Relaxed structures from a DFT study of one Ag atom on free-standing graphene with a Stone-Wales defect

They can include metastable forms and reference structures, such as a clean host or a free molecule. Learned potentials proposed many of the starting structures, and made any amorphous part.

A slab (C72), relaxed in r2SCAN+rVV10:
72
Lattice="14.7285 0 0 -7.3642 12.7552 0 0 0 14" pbc="T T F"
C 6.7 8.712 6.444
C 6.642 10.084 6.389
C 4.191 10.161 6.445
C 5.408 10.796 6.389
C 5.469 8.044 6.518
C 4.227 8.761 6.518
C 7.956 8.091 6.626
C 3.024 10.938 6.626
C 7.723 10.917 6.619
C 5.589 12.149 6.619
C 9.131 8.885 6.747
C 3.125 12.352 6.747
C 11.794 0.253 6.792
C 6.767 5.98 6.823
C 5.515 6.672 6.758
C 7.993 6.679 6.757
C 3.016 8.115 6.758
C 1.791 8.853 6.823
C -5.682 10.342 6.792
C 1.784 10.264 6.757
C 7.049 12.214 6.781
C 9.253 0.32 6.89
C 9.229 5.986 6.885
C 10.426 6.734 6.934
C -4.353 8.176 6.89
C 0.565 10.988 6.885
C 0.615 12.399 6.935
C 9.285 1.732 6.971
C 11.806 1.686 7.001
C 8.044 2.449 7.036
C 10.548 2.412 7
C 10.506 3.847 7.029
C 8.032 3.865 7
C 6.795 4.579 7
C 9.264 4.563 6.964
C 4.299 6.02 6.999
C 3.06 6.735 7
C -1.905 8.193 7.036
C 0.564 8.177 7
C -3.147 8.909 6.971
C -0.673 8.891 7
C -3.189 10.343 7
C -0.685 10.307 6.964
C -1.926 11.024 7.03
C -4.447 11.07 7.001
C 6.744 0.357 7.066
C 6.794 1.768 7.115
C 11.712 4.58 7.11
C -3.067 6.022 7.066
C -1.87 6.77 7.115
C -1.894 12.436 7.111
C 0.31 0.541 7.22
C 13.041 2.413 7.209
C 5.575 2.492 7.243
C 5.568 3.903 7.176
C 4.343 4.641 7.241
C -0.634 6.077 7.243
C 1.844 6.084 7.241
C 0.592 6.776 7.176
C -4.435 12.503 7.209
C 4.234 0.404 7.253
C -1.772 3.871 7.253
C 1.77 0.607 7.382
C -0.364 1.838 7.382
C 4.335 1.818 7.374
C -0.597 4.665 7.374
C 3.132 3.995 7.481
C 1.89 4.712 7.481
C 1.951 1.96 7.611
C 3.168 2.595 7.555
C 0.717 2.672 7.611
C 0.659 4.044 7.555

A slab (C72), relaxed in r2SCAN+rVV10:
72
Lattice="14.7285 0 0 -7.3642 12.7552 0 0 0 14" pbc="T T F"
C 1.951 1.96 6.385
C 3.169 2.596 6.448
C 0.718 2.673 6.385
C 0.66 4.045 6.448
C 3.132 3.996 6.53
C 1.89 4.713 6.53
C 1.77 0.607 6.609
C -0.364 1.838 6.609
C 4.335 1.818 6.628
C -0.597 4.665 6.629
C 4.234 0.403 6.745
C -1.772 3.871 6.745
C 0.309 0.541 6.769
C 13.041 2.413 6.785
C 5.575 2.492 6.763
C 5.568 3.903 6.836
C 4.343 4.641 6.775
C -0.634 6.077 6.764
C 1.844 6.084 6.775
C 0.592 6.776 6.836
C -4.435 12.503 6.785
C 6.744 0.357 6.936
C 6.794 1.768 6.889
C 11.712 4.58 6.89
C -3.067 6.022 6.937
C -1.87 6.77 6.889
C -1.894 12.435 6.889
C 9.285 1.732 7.03
C 11.806 1.686 6.995
C 8.043 2.449 6.968
C 10.548 2.412 6.999
C 10.506 3.847 6.972
C 8.032 3.865 7.008
C 6.795 4.579 7.014
C 9.264 4.563 7.042
C 4.298 6.02 7.021
C 3.06 6.735 7.021
C -1.905 8.193 6.968
C 0.564 8.176 7.013
C -3.147 8.909 7.03
C -0.673 8.891 7.008
C -3.189 10.343 6.999
C -0.685 10.307 7.041
C -1.926 11.024 6.971
C -4.448 11.07 6.995
C 9.253 0.32 7.112
C 9.229 5.985 7.122
C 10.426 6.734 7.07
C -4.353 8.176 7.113
C 0.565 10.988 7.122
C 0.615 12.399 7.069
C 11.794 0.252 7.206
C 6.767 5.98 7.194
C 1.791 8.853 7.193
C -5.683 10.342 7.206
C 7.049 12.214 7.21
C 5.515 6.671 7.262
C 7.993 6.679 7.255
C 3.016 8.114 7.262
C 9.131 8.885 7.256
C 1.783 10.264 7.254
C 3.125 12.352 7.255
C 7.957 8.091 7.384
C 3.024 10.939 7.383
C 7.722 10.918 7.377
C 5.59 12.149 7.377
C 5.469 8.044 7.501
C 4.227 8.761 7.5
C 6.7 8.713 7.567
C 6.642 10.085 7.615
C 4.191 10.161 7.567
C 5.409 10.798 7.615

A slab (AgC72, net moment 1 μB), relaxed in r2SCAN+rVV10:
73
Lattice="14.7285 0 0 -7.3642 12.7552 0 0 0 14" pbc="T T F"
C 6.684 8.729 5.414
C 6.626 10.102 5.355
C 4.175 10.178 5.413
C 5.393 10.814 5.355
C 5.452 8.059 5.479
C 4.21 8.776 5.479
C 7.939 8.105 5.613
C 7.704 10.938 5.615
C 3.007 10.952 5.613
C 5.577 12.166 5.615
C 5.497 6.685 5.718
C 7.974 6.693 5.744
C 2.998 8.127 5.718
C 1.767 10.277 5.745
C 11.776 0.264 5.815
C 6.748 5.993 5.796
C 1.773 8.865 5.796
C 9.111 8.899 5.756
C -5.702 10.355 5.816
C 7.028 12.223 5.804
C 3.108 12.365 5.756
C 9.235 0.332 5.903
C 4.279 6.031 5.946
C 9.209 5.998 5.887
C 3.041 6.746 5.946
C 10.407 6.746 5.944
C -4.373 8.188 5.903
C 0.547 10.999 5.888
C 0.596 12.41 5.944
C 9.265 1.743 5.987
C 11.785 1.696 6.044
C 10.527 2.424 6.028
C 8.023 2.461 6.041
C 8.012 3.878 5.998
C 6.775 4.592 5.978
C 9.244 4.576 5.971
C -1.923 8.204 6.041
C 0.546 8.188 5.978
C -3.166 8.92 5.988
C -0.691 8.902 5.998
C -0.702 10.318 5.972
C -3.207 10.354 6.029
C -4.467 11.079 6.046
C 6.726 0.368 6.077
C 6.774 1.78 6.118
C 5.547 3.914 6.146
C 10.485 3.859 6.051
C 11.692 4.592 6.128
C -3.087 6.033 6.076
C -1.889 6.782 6.117
C 0.573 6.786 6.146
C -1.944 11.035 6.052
C -1.912 12.446 6.13
C 5.554 2.504 6.232
C 4.322 4.652 6.191
C -0.652 6.087 6.231
C 1.825 6.094 6.191
C 4.215 0.413 6.28
C 13.015 2.425 6.268
C -1.792 3.882 6.278
C -4.451 12.509 6.27
C 0.27 0.518 6.395
C 4.315 1.83 6.375
C 3.111 4.005 6.433
C -0.616 4.677 6.373
C 1.87 4.721 6.433
C 1.752 0.607 6.485
C -0.394 1.846 6.484
C 3.147 2.608 6.538
C 0.642 4.054 6.537
C 1.931 1.973 6.638
C 0.7 2.683 6.637
Ag 14.687 0.048 8.645

A slab (AgC72, net moment 1 μB), relaxed in r2SCAN+rVV10:
73
Lattice="14.7285 0 0 -7.3642 12.7552 0 0 0 14" pbc="T T F"
C 6.72 1.784 5.842
C 7.949 2.491 5.821
C 5.493 3.911 5.801
C 7.948 3.91 5.793
C 4.266 4.622 5.812
C 6.722 4.619 5.771
C 9.178 4.616 5.816
C 1.808 6.043 5.839
C 4.263 6.04 5.784
C 6.72 6.037 5.804
C 9.178 6.034 5.838
C 3.037 6.75 5.8
C 5.491 6.747 5.814
C 0.58 6.75 5.84
C 0.576 8.168 5.828
C 3.034 8.167 5.838
C 1.805 8.874 5.841
C 6.713 0.368 5.878
C 9.164 0.367 5.926
C 9.174 1.782 5.905
C 5.491 2.495 5.873
C 3.044 3.923 5.944
C 10.406 3.91 5.895
C 11.626 4.624 5.913
C -3.098 6.038 5.859
C -0.644 6.042 5.879
C 7.947 6.744 5.876
C 10.405 6.741 5.869
C -1.874 6.751 5.862
C -1.878 8.17 5.897
C 5.486 8.156 5.942
C -0.651 8.875 5.874
C -0.657 10.292 5.903
C 1.803 10.288 5.885
C 0.573 10.997 5.872
C 0.574 12.414 5.872
C 10.412 2.487 5.993
C -0.641 4.629 6.016
C 1.814 4.632 5.96
C -4.318 8.151 5.99
C -3.105 8.876 6.016
C 4.259 8.869 5.952
C -1.884 11 6.021
C 3.03 10.992 6.021
C -1.877 12.415 5.995
C 4.275 1.796 6.061
C -1.877 3.929 6.056
C 0.594 3.935 6.137
C 7.946 8.146 6.066
C 4.252 10.276 6.129
C 3.016 12.409 6.068
C 4.276 0.375 6.168
C 11.615 1.794 6.243
C 3.054 2.52 6.15
C 6.705 8.849 6.153
C 9.19 8.836 6.169
C -3.115 10.297 6.166
C 11.586 0.354 6.346
C 12.844 2.535 6.324
C 0.603 2.553 6.523
C -4.321 10.989 6.502
C 5.449 10.964 6.525
C 1.88 1.865 6.597
C -5.524 10.19 6.559
C 6.688 10.196 6.584
C -4.265 12.446 6.577
C -0.667 1.986 6.727
C 5.311 12.344 6.759
C 7.949 10.705 7.019
C 2.076 0.549 7.11
C -6.649 11.687 7.95
Ag 14.004 0.446 8.035
C 1.36 0.038 8.229

A slab (AgC72, net moment 1 μB), relaxed in r2SCAN+rVV10:
73
Lattice="14.7285 0 0 -7.3642 12.7552 0 0 0 14" pbc="T T F"
C 0.679 0.159 5.238
C -6.657 12.256 6.366
C 1.876 0.374 6.766
C 7.949 10.934 6.949
C -4.306 10.98 6.947
C -4.281 12.405 6.903
C 1.824 1.767 6.999
C -5.542 10.261 7.033
C 4.293 0.357 7.066
C 4.281 1.776 7.104
C 3.05 2.481 7.096
C -3.088 10.278 7.065
C -1.857 10.987 7.113
C -1.85 12.402 7.133
C 6.736 0.357 7.212
C 6.733 1.774 7.241
C 0.584 2.496 7.168
C 5.506 2.484 7.189
C 0.595 3.915 7.198
C 3.048 3.901 7.159
C 5.504 3.899 7.222
C 1.823 4.618 7.165
C 4.274 4.607 7.197
C -0.634 6.033 7.234
C 1.822 6.03 7.179
C 4.274 6.027 7.208
C -1.862 6.739 7.245
C 0.592 6.738 7.191
C 3.05 6.737 7.186
C 5.503 6.736 7.24
C 7.959 8.149 7.232
C -4.312 8.15 7.211
C -1.862 8.154 7.192
C 0.592 8.155 7.181
C 3.049 8.154 7.187
C 5.502 8.15 7.236
C -3.088 8.859 7.157
C -0.633 8.861 7.174
C 1.819 8.863 7.188
C 4.273 8.86 7.198
C 6.733 8.858 7.238
C 9.188 8.854 7.189
C -0.633 10.278 7.166
C 1.816 10.276 7.232
C 4.265 10.278 7.243
C 6.735 10.276 7.199
C 0.591 10.986 7.217
C 9.182 0.358 7.344
C 7.958 2.481 7.32
C 7.957 3.9 7.318
C -0.636 4.616 7.266
C 6.732 4.607 7.273
C 9.187 4.607 7.339
C -3.09 6.032 7.291
C 6.732 6.025 7.268
C 9.186 6.024 7.298
C 7.958 6.731 7.271
C 10.413 6.736 7.275
C 3.041 10.985 7.299
C 0.594 12.404 7.251
C 9.182 1.771 7.387
C -0.634 1.865 7.367
C 10.417 2.477 7.447
C 12.865 2.496 7.443
C -1.866 3.916 7.351
C 10.414 3.901 7.383
C 11.635 4.617 7.351
C 5.491 10.989 7.36
C 3.04 12.399 7.4
C 11.634 1.771 7.537
C 11.632 0.34 7.588
C 5.425 12.324 7.753
Ag 14.469 0.265 8.762

A slab (AgC72, net moment 1 μB), relaxed in r2SCAN+rVV10:
73
Lattice="14.7285 0 0 -7.3642 12.7552 0 0 0 14" pbc="T T F"
C 1.359 0.035 5.771
Ag 14.005 0.445 5.969
C -6.649 11.681 6.041
C 2.075 0.548 6.887
C 7.95 10.703 6.978
C 5.313 12.345 7.245
C -0.669 1.986 7.273
C 1.88 1.864 7.399
C -5.524 10.19 7.442
C 6.689 10.195 7.415
C -4.264 12.446 7.42
C 0.602 2.552 7.474
C -4.321 10.989 7.498
C 5.451 10.964 7.474
C 11.586 0.354 7.655
C 12.844 2.536 7.677
C 4.276 0.375 7.83
C 11.614 1.794 7.76
C 3.054 2.519 7.844
C 6.706 8.849 7.847
C 9.19 8.836 7.836
C -3.115 10.297 7.836
C 4.275 1.796 7.935
C -1.877 3.929 7.948
C 0.593 3.935 7.859
C 7.946 8.146 7.938
C 4.253 10.276 7.864
C 3.016 12.41 7.93
C 10.412 2.488 8.011
C 3.043 3.923 8.048
C -0.641 4.629 7.983
C 1.815 4.632 8.032
C -4.318 8.152 8.018
C -3.105 8.877 7.989
C 4.259 8.869 8.039
C -1.884 11 7.979
C 3.03 10.991 7.973
C -1.876 12.415 8.004
C 6.713 0.368 8.12
C 9.164 0.367 8.072
C 9.174 1.782 8.098
C 5.491 2.495 8.124
C 10.406 3.91 8.113
C 11.626 4.624 8.095
C -0.644 6.042 8.12
C 7.947 6.744 8.13
C 10.405 6.741 8.142
C -1.874 6.751 8.143
C -1.878 8.17 8.106
C 5.486 8.156 8.053
C -0.651 8.875 8.124
C 1.805 8.874 8.149
C -0.657 10.292 8.095
C 1.803 10.288 8.107
C 0.573 10.997 8.123
C 0.574 12.414 8.125
C 6.72 1.784 8.157
C 7.949 2.491 8.181
C 5.493 3.911 8.195
C 7.948 3.91 8.212
C 4.265 4.622 8.18
C 6.721 4.619 8.229
C 9.178 4.617 8.192
C -3.098 6.039 8.15
C 1.808 6.043 8.151
C 4.263 6.04 8.206
C 6.72 6.037 8.196
C 9.178 6.034 8.171
C 3.037 6.749 8.188
C 5.491 6.747 8.18
C 0.58 6.75 8.154
C 0.576 8.168 8.165
C 3.034 8.166 8.15

A slab (AgC72, net moment 1 μB), relaxed in r2SCAN+rVV10:
73
Lattice="14.7285 0 0 -7.3642 12.7552 0 0 0 14" pbc="T T F"
Ag 7.667 11.435 4.899
C 7.836 11.704 6.895
C -6.506 12.379 7.929
C 7.993 10.917 8.26
C 1.89 0.389 8.535
C -5.49 10.239 8.53
C -4.287 10.974 8.612
C -4.286 12.41 8.683
C 1.785 1.743 8.837
C 9.21 8.861 8.77
C -3.066 10.279 8.798
C 6.754 10.359 8.771
C 4.28 0.365 8.905
C 0.476 2.345 8.933
C -4.299 8.157 8.881
C 7.954 8.191 8.858
C -3.07 8.864 8.872
C 6.732 8.937 8.897
C -1.845 10.996 8.915
C 5.6 11.18 8.938
C 6.724 0.379 9.042
C -0.809 1.631 8.974
C 4.247 1.782 8.986
C 3.007 2.476 8.986
C 12.809 2.479 9.042
C 0.529 3.82 9.008
C -1.889 3.899 9.047
C 3.014 3.897 9.05
C -0.659 4.587 9.035
C 1.774 4.574 9.034
C -3.095 6.037 9.018
C -0.638 6.02 9.035
C 6.708 6.069 9.036
C 9.167 6.064 9.002
C -1.858 6.738 9.009
C 0.587 6.738 9.039
C 10.41 6.748 8.976
C 5.489 6.785 9.046
C 7.94 6.782 8.97
C -1.846 8.156 8.963
C 0.604 8.164 9.034
C 5.508 8.216 9.014
C -0.62 8.87 8.992
C 4.301 8.95 9.032
C -0.619 10.293 8.989
C 4.336 10.399 9.024
C 0.607 11.012 9.044
C -1.855 12.415 8.959
C 5.565 12.663 8.989
C 9.177 0.397 9.09
C 11.638 0.44 9.066
C 6.7 1.8 9.069
C 9.141 1.813 9.101
C 11.555 1.843 9.083
C 5.471 2.504 9.054
C 7.919 2.519 9.093
C 10.355 2.535 9.1
C 5.472 3.925 9.076
C 7.923 3.938 9.08
C 10.373 3.948 9.078
C 4.242 4.628 9.073
C 6.699 4.646 9.072
C 11.616 4.624 9.055
C 9.153 4.653 9.062
C 1.803 6.016 9.051
C 4.259 6.056 9.069
C 3.037 6.761 9.061
C 3.064 8.202 9.055
C 1.833 8.893 9.052
C 1.843 10.314 9.061
C 3.076 11.046 9.065
C 0.593 12.431 9.063
C 3.053 12.458 9.079

A slab (AgC72, net moment 1 μB), relaxed in r2SCAN+rVV10:
73
Lattice="14.7285 0 0 -7.3642 12.7552 0 0 0 14" pbc="T T F"
Ag 14.462 0.263 5.238
C 5.422 12.325 6.254
C 11.629 0.341 6.416
C 11.63 1.774 6.461
C 12.861 2.499 6.55
C 9.179 1.774 6.615
C -0.637 1.868 6.623
C 10.414 2.479 6.553
C -1.869 3.918 6.644
C 10.41 3.903 6.615
C 11.631 4.619 6.645
C 3.036 12.401 6.607
C 9.179 0.36 6.66
C 7.955 2.483 6.685
C 7.953 3.902 6.689
C -0.639 4.618 6.732
C 6.728 4.61 6.74
C 9.183 4.609 6.665
C -3.094 6.034 6.707
C 6.728 6.028 6.749
C 9.182 6.026 6.708
C 7.954 6.733 6.742
C 10.409 6.738 6.726
C 3.038 10.987 6.713
C 5.488 10.992 6.654
C 6.733 0.359 6.791
C 6.73 1.776 6.764
C 0.581 2.498 6.827
C 5.503 2.487 6.818
C 0.591 3.917 6.802
C 5.5 3.901 6.791
C 1.819 4.62 6.842
C 4.271 4.61 6.819
C -0.637 6.036 6.767
C 1.818 6.032 6.833
C 4.271 6.029 6.812
C -1.866 6.742 6.754
C 0.588 6.74 6.816
C 3.047 6.739 6.832
C 5.5 6.738 6.782
C -4.316 8.153 6.791
C -1.865 8.156 6.808
C 0.589 8.157 6.828
C 3.045 8.157 6.833
C 5.499 8.153 6.786
C 7.956 8.151 6.78
C -3.092 8.862 6.842
C -0.637 8.864 6.83
C 1.816 8.865 6.826
C 4.27 8.863 6.824
C 6.729 8.86 6.78
C 9.185 8.856 6.816
C -0.637 10.281 6.837
C 1.813 10.278 6.78
C 4.262 10.281 6.775
C 6.731 10.278 6.815
C 0.588 10.989 6.789
C 0.591 12.406 6.753
C 4.29 0.359 6.933
C 4.277 1.778 6.899
C 3.047 2.484 6.908
C 3.045 3.903 6.85
C -3.091 10.28 6.933
C -1.861 10.989 6.886
C -1.854 12.404 6.867
C 1.82 1.77 7
C -5.545 10.263 6.97
C 7.946 10.936 7.058
C -4.309 10.983 7.051
C -4.285 12.407 7.092
C 1.873 0.376 7.227
C -6.659 12.261 7.634
C 0.66 0.164 8.762

A slab (AgC72, net moment 1 μB), relaxed in r2SCAN+rVV10:
73
Lattice="14.7285 0 0 -7.3642 12.7552 0 0 0 14" pbc="T T F"
C 1.85 0.351 5.609
C 4.303 0.351 5.61
C 6.758 0.351 5.622
C 9.212 0.352 5.633
C 11.665 0.351 5.63
C 14.122 0.351 5.632
C -0.606 1.772 5.615
C 1.849 1.768 5.607
C 4.303 1.768 5.609
C 6.758 1.768 5.622
C 9.212 1.768 5.632
C 11.667 1.769 5.628
C 0.621 2.478 5.607
C 3.076 2.477 5.607
C 5.53 2.477 5.616
C 7.985 2.477 5.629
C 10.439 2.477 5.631
C 12.894 2.478 5.618
C -1.834 3.895 5.616
C 0.621 3.895 5.606
C 3.076 3.895 5.609
C 5.53 3.894 5.62
C 7.985 3.894 5.632
C 10.44 3.895 5.63
C -0.607 4.604 5.61
C 1.848 4.604 5.607
C 4.303 4.603 5.616
C 6.757 4.603 5.63
C 9.212 4.603 5.634
C 11.667 4.604 5.623
C -3.061 6.02 5.625
C -0.607 6.021 5.612
C 1.848 6.021 5.611
C 4.303 6.02 5.622
C 6.758 6.02 5.635
C 9.213 6.02 5.637
C -1.834 6.729 5.618
C 0.621 6.729 5.612
C 3.075 6.729 5.619
C 5.53 6.729 5.633
C 7.985 6.729 5.639
C 10.44 6.729 5.632
C -4.288 8.146 5.631
C -1.834 8.146 5.621
C 0.621 8.146 5.619
C 3.075 8.146 5.626
C 5.53 8.146 5.636
C 7.985 8.146 5.639
C -3.061 8.855 5.625
C -0.607 8.855 5.62
C 1.848 8.855 5.625
C 4.303 8.854 5.633
C 6.758 8.854 5.638
C 9.212 8.854 5.633
C -5.515 10.271 5.625
C -3.061 10.272 5.621
C -0.606 10.272 5.623
C 1.848 10.272 5.631
C 4.302 10.271 5.634
C 6.758 10.271 5.633
C -4.289 10.981 5.618
C -1.834 10.981 5.62
C 0.621 10.981 5.628
C 3.075 10.981 5.634
C 5.529 10.979 5.631
C 7.986 10.98 5.624
C -6.74 12.396 5.618
C -4.288 12.398 5.61
C -1.834 12.398 5.616
C 0.621 12.398 5.629
C 3.075 12.398 5.634
C 5.527 12.396 5.629
Ag 14.057 0.298 8.394

A slab (AgC72, net moment 1 μB), relaxed in r2SCAN+rVV10:
73
Lattice="14.7285 0 0 -7.3642 12.7552 0 0 0 14" pbc="T T F"
Ag 6.115 11.85 5.271
C -7.087 12.599 6.346
C -6.529 12.286 7.512
C 1.924 0.332 8.067
C 8.05 10.944 8.078
C 1.81 1.698 8.318
C -5.475 10.252 8.271
C 6.809 10.357 8.329
C -4.242 10.965 8.279
C -4.241 12.39 8.266
C -3.037 10.269 8.445
C 4.319 0.353 8.461
C 4.278 1.769 8.496
C 0.494 2.31 8.458
C 3.032 2.451 8.465
C 0.554 3.794 8.535
C 3.04 3.874 8.529
C 1.798 4.552 8.529
C -4.276 8.15 8.545
C 5.54 8.203 8.534
C 7.983 8.184 8.501
C -3.045 8.849 8.526
C 4.331 8.939 8.533
C 6.769 8.922 8.472
C 9.229 8.857 8.465
C 4.365 10.397 8.541
C -1.811 10.986 8.525
C 5.62 11.191 8.47
C -1.821 12.402 8.544
C 6.756 0.367 8.619
C -0.792 1.616 8.568
C 6.729 1.788 8.632
C 5.5 2.493 8.581
C 5.499 3.91 8.594
C -0.632 4.566 8.607
C 4.267 4.609 8.565
C 6.727 4.632 8.626
C -3.07 6.027 8.647
C -0.61 6.002 8.607
C 1.83 5.996 8.555
C 4.286 6.041 8.564
C 6.738 6.056 8.596
C 9.191 6.052 8.633
C -1.832 6.722 8.619
C 0.614 6.719 8.579
C 3.066 6.745 8.555
C 10.435 6.739 8.62
C 5.516 6.773 8.567
C 7.966 6.764 8.583
C -1.821 8.142 8.582
C 0.632 8.15 8.584
C 3.097 8.19 8.556
C -0.591 8.857 8.581
C 1.862 8.881 8.58
C -0.587 10.28 8.581
C 1.871 10.3 8.609
C 0.637 10.999 8.619
C 3.103 11.037 8.61
C 0.62 12.419 8.647
C 5.58 12.653 8.576
C 9.2 0.387 8.685
C 11.654 0.429 8.674
C 9.165 1.8 8.711
C 11.577 1.832 8.716
C 7.945 2.506 8.682
C 10.38 2.523 8.729
C 12.831 2.466 8.67
C -1.865 3.886 8.661
C 7.948 3.927 8.67
C 10.399 3.937 8.71
C 9.178 4.641 8.682
C 11.641 4.612 8.684
C 3.076 12.446 8.664

A slab (C72), relaxed in r2SCAN+rVV10:
72
Lattice="14.7285 0 0 -7.3642 12.7552 0 0 0 14" pbc="T T F"
C 1.848 0.351 7.007
C 4.303 0.351 7.008
C 6.758 0.351 7.003
C 9.212 0.351 6.996
C 11.667 0.351 6.996
C 14.122 0.351 7.001
C -0.606 1.768 7.002
C 1.848 1.768 7.008
C 4.303 1.768 7.007
C 6.758 1.768 7
C 9.213 1.768 6.994
C 11.667 1.768 6.995
C 0.621 2.477 7.005
C 3.075 2.477 7.008
C 5.53 2.477 7.003
C 7.985 2.477 6.995
C 10.44 2.477 6.992
C 12.894 2.477 6.997
C -1.834 3.894 6.996
C 0.621 3.894 7.004
C 3.076 3.894 7.006
C 5.53 3.894 7.002
C 7.985 3.894 6.995
C 10.44 3.894 6.992
C -0.607 4.603 7
C 1.848 4.603 7.005
C 4.303 4.603 7.003
C 6.757 4.603 6.998
C 9.212 4.603 6.993
C 11.667 4.603 6.993
C -3.061 6.02 6.996
C -0.607 6.02 6.999
C 1.848 6.02 7.001
C 4.303 6.02 7.001
C 6.758 6.02 6.998
C 9.213 6.02 6.995
C -1.834 6.729 6.998
C 0.621 6.729 7
C 3.075 6.729 7
C 5.53 6.729 6.999
C 7.985 6.729 6.998
C 10.44 6.729 6.997
C -4.289 8.146 7.002
C -1.834 8.146 7.002
C 0.621 8.146 6.999
C 3.076 8.146 6.998
C 5.53 8.146 6.998
C 7.985 8.146 7
C -3.062 8.855 7.004
C -0.607 8.855 7.002
C 1.848 8.855 6.998
C 4.303 8.855 6.996
C 6.758 8.855 6.999
C 9.212 8.855 7.003
C -5.516 10.272 7.005
C -3.061 10.272 7.008
C -0.606 10.272 7.004
C 1.848 10.272 6.998
C 4.303 10.272 6.996
C 6.758 10.272 7
C -4.289 10.981 7.008
C -1.834 10.981 7.007
C 0.621 10.981 7.001
C 3.075 10.981 6.996
C 5.53 10.981 6.997
C 7.985 10.981 7.004
C -6.743 12.398 7.005
C -4.289 12.398 7.008
C -1.834 12.398 7.007
C 0.621 12.398 7
C 3.076 12.398 6.996
C 5.53 12.398 6.998
